Relaxed crystal structures

Zr4MoGe3 (P-31m), relaxed in r2SCAN:
{"group": "P-31m", "cell": {"a": 7.95, "c": 5.483}, "sites": [["Mo", "2c", "1/3", "2/3", 0], ["Zr", "2d", "1/3", "2/3", 0.5], ["Zr", "6k", 0.2549, 0, 0.2482], ["Ge", "6k", 0.6093, 0, 0.2356]]}

Zr4WGe3 (P-31m), relaxed in r2SCAN:
{"group": "P-31m", "cell": {"a": 7.938, "c": 5.494}, "sites": [["W", "2c", "1/3", "2/3", 0], ["Zr", "2d", "1/3", "2/3", 0.5], ["Zr", "6k", 0.2551, 0, 0.2476], ["Ge", "6k", 0.609, 0, 0.2349]]}

Zr3Ta2Ge3 (P63/mcm), relaxed in r2SCAN:
{"group": "P6_3/mcm", "cell": {"a": 7.921, "c": 5.437}, "sites": [["Ta", "4d", "1/3", "2/3", 0], ["Zr", "6g", 0.2566, 0, 0.25], ["Ge", "6g", 0.6086, 0, 0.25]]}
